Relaxed structures: P-3m1 BaMg2As2(0001) on P63/mmc MoTe2(0001)

4 cells of BaMg2As2(0001) on 7 of MoTe2(0001), with [2-1-10] along [5-4-10]; the film is strained by +5.0% and +5.0% in the plane and −2.8% along its normal. The learned potential PET-MAD placed the film on the substrate, for up to three pairs of terminations. DFT then relaxed up to 6 Å on each side of the interface, with the rest of the substrate held and the rest of the film rigid, and the same atoms of each slab alone.

The interface (24 As, 12 Ba, 24 Mg, 28 Mo and 56 Te atoms), relaxed in r2SCAN+rVV10:
144
Lattice="-1.7729 9.2123 0 -7.0916 -6.1415 0 0 0 61.44" pbc="T T F"
Te -7.097 -2.047 6.638
Te -3.551 -2.047 6.638
Te -5.324 1.024 6.638
Te -1.778 1.024 6.638
Te -7.097 4.094 6.638
Te -3.551 4.094 6.638
Te -1.778 7.165 6.638
Mo -7.099 -4.094 8.428
Mo -5.326 -1.023 8.428
Mo -1.78 -1.023 8.428
Mo -7.099 2.048 8.428
Mo -3.553 2.048 8.428
Mo -5.326 5.119 8.428
Mo -1.78 5.119 8.428
Te -7.098 -2.047 10.222
Te -3.552 -2.047 10.222
Te -5.325 1.023 10.222
Te -1.779 1.023 10.222
Te -7.098 4.094 10.222
Te -3.552 4.094 10.222
Te -1.779 7.165 10.222
Te -7.092 -4.094 13.7
Te -5.319 -1.024 13.7
Te -1.773 -1.024 13.7
Te -7.092 2.047 13.7
Te -3.546 2.047 13.7
Te -5.319 5.118 13.7
Te -1.773 5.118 13.7
Mo -7.092 -2.047 15.495
Mo -3.546 -2.047 15.495
Mo -5.319 1.024 15.495
Mo -1.773 1.024 15.495
Mo -7.092 4.094 15.495
Mo -3.546 4.094 15.495
Mo -1.773 7.165 15.495
Te -7.092 -4.094 17.29
Te -5.319 -1.024 17.29
Te -1.773 -1.024 17.29
Te -7.092 2.047 17.29
Te -3.546 2.047 17.29
Te -5.319 5.118 17.29
Te -1.773 5.118 17.29
Te -7.092 -2.047 20.819
Te -3.546 -2.047 20.819
Te -5.319 1.024 20.819
Te -1.773 1.024 20.819
Te -7.092 4.094 20.819
Te -3.546 4.094 20.819
Te -1.773 7.165 20.819
Mo -7.092 -4.094 22.615
Mo -5.319 -1.024 22.615
Mo -1.773 -1.024 22.615
Mo -7.092 2.047 22.615
Mo -3.546 2.047 22.615
Mo -5.319 5.118 22.615
Mo -1.773 5.118 22.615
Te -7.092 -2.047 24.41
Te -3.546 -2.047 24.41
Te -5.319 1.024 24.41
Te -1.773 1.024 24.41
Te -7.092 4.094 24.41
Te -3.546 4.094 24.41
Te -1.773 7.165 24.41
Te -7.082 -4.09 27.895
Te -5.306 -0.996 27.908
Te -1.778 -1.016 27.91
Te -7.077 2.063 27.895
Te -3.526 2.051 27.908
Te -5.317 5.135 27.898
Te -1.765 5.129 27.87
Mo -7.09 -2.031 29.671
Mo -3.555 -2.045 29.71
Mo -1.747 1.029 29.708
Mo -5.312 1.054 29.706
Mo -7.083 4.104 29.692
Mo -3.531 4.109 29.674
Mo -1.764 7.165 29.673
Te -7.071 -4.064 31.492
Te -5.339 -0.991 31.49
Te -1.763 -1.041 31.489
Te -7.103 2.058 31.494
Te -3.509 2.076 31.491
Te -5.302 5.115 31.496
Te -1.763 5.128 31.451
Mg -6.169 -0.397 34.493
Mg -2.681 2.667 34.494
Mg -7.085 4.234 34.52
Mg -3.542 7.332 34.49
As -4.416 -2.434 35.105
As -0.881 0.652 35.103
As -5.323 2.176 35.092
As -1.766 5.251 35.106
Ba -7.084 -2.929 37.189
Ba -3.539 0.135 37.194
Ba -7.976 1.669 37.188
Ba -4.418 4.739 37.188
As -6.198 -0.376 39.213
As -2.652 2.694 39.213
As -7.084 4.23 39.213
As -3.538 7.301 39.213
Mg -4.424 -2.424 39.994
Mg -0.878 0.647 39.994
Mg -5.31 2.182 39.994
Mg -1.765 5.253 39.994
Mg -6.197 -0.379 41.872
Mg -2.651 2.692 41.872
Mg -7.084 4.227 41.872
Mg -3.538 7.298 41.872
As -4.425 -2.425 42.654
As -0.879 0.646 42.654
As -5.311 2.181 42.654
As -1.766 5.252 42.654
Ba -7.084 -2.937 44.692
Ba -3.538 0.133 44.692
Ba -7.97 1.669 44.692
Ba -4.425 4.739 44.692
As -6.198 -0.376 46.728
As -2.652 2.694 46.728
As -7.084 4.23 46.728
As -3.538 7.301 46.728
Mg -4.424 -2.424 47.509
Mg -0.878 0.647 47.509
Mg -5.31 2.182 47.509
Mg -1.765 5.253 47.509
Mg -6.197 -0.379 49.387
Mg -2.651 2.692 49.387
Mg -7.084 4.227 49.387
Mg -3.538 7.298 49.387
As -4.425 -2.425 50.169
As -0.879 0.646 50.169
As -5.311 2.181 50.169
As -1.766 5.252 50.169
Ba -7.083 -2.935 52.189
Ba -3.537 0.136 52.189
Ba -7.97 1.671 52.189
Ba -4.424 4.742 52.189
As -6.199 -0.379 54.297
As -2.653 2.692 54.297
As -7.085 4.228 54.297
As -3.539 7.298 54.297
Mg -4.426 -2.422 54.806
Mg -0.881 0.649 54.806
Mg -5.313 2.185 54.806
Mg -1.767 5.255 54.806

The strained slab of P-3m1 BaMg2As2(0001) alone (24 As, 12 Ba and 24 Mg atoms), relaxed in r2SCAN+rVV10:
60
Lattice="-1.7729 9.2123 0 -7.0916 -6.1415 0 0 0 33.6" pbc="T T F"
Mg -6.2 -0.371 6.684
Mg -2.655 2.699 6.684
Mg -7.087 4.235 6.684
Mg -3.541 7.305 6.684
As -4.428 -2.421 7.192
As -0.882 0.65 7.192
As -5.314 2.186 7.192
As -1.769 5.256 7.192
Ba -7.083 -2.931 9.303
Ba -3.537 0.14 9.303
Ba -7.97 1.676 9.303
Ba -4.424 4.746 9.303
As -6.193 -0.369 11.323
As -2.647 2.702 11.323
As -7.079 4.237 11.323
As -3.534 7.308 11.323
Mg -4.419 -2.417 12.104
Mg -0.873 0.654 12.104
Mg -5.306 2.189 12.104
Mg -1.76 5.26 12.104
Mg -6.192 -0.372 13.982
Mg -2.647 2.699 13.982
Mg -7.079 4.235 13.982
Mg -3.533 7.305 13.982
As -4.42 -2.417 14.764
As -0.874 0.653 14.764
As -5.307 2.189 14.764
As -1.761 5.259 14.764
Ba -7.079 -2.93 16.802
Ba -3.533 0.14 16.802
Ba -7.966 1.676 16.802
Ba -4.42 4.747 16.802
As -6.193 -0.369 18.838
As -2.647 2.702 18.838
As -7.079 4.237 18.838
As -3.534 7.308 18.838
Mg -4.419 -2.417 19.619
Mg -0.873 0.654 19.619
Mg -5.306 2.189 19.619
Mg -1.76 5.26 19.619
Mg -6.192 -0.372 21.497
Mg -2.647 2.699 21.497
Mg -7.079 4.235 21.497
Mg -3.533 7.305 21.497
As -4.42 -2.417 22.279
As -0.874 0.653 22.279
As -5.307 2.189 22.279
As -1.761 5.259 22.279
Ba -7.079 -2.928 24.299
Ba -3.533 0.143 24.299
Ba -7.965 1.678 24.299
Ba -4.419 4.749 24.299
As -6.194 -0.371 26.407
As -2.648 2.699 26.407
As -7.08 4.235 26.407
As -3.535 7.306 26.407
Mg -4.422 -2.414 26.916
Mg -0.876 0.656 26.916
Mg -5.308 2.192 26.916
Mg -1.762 5.263 26.916
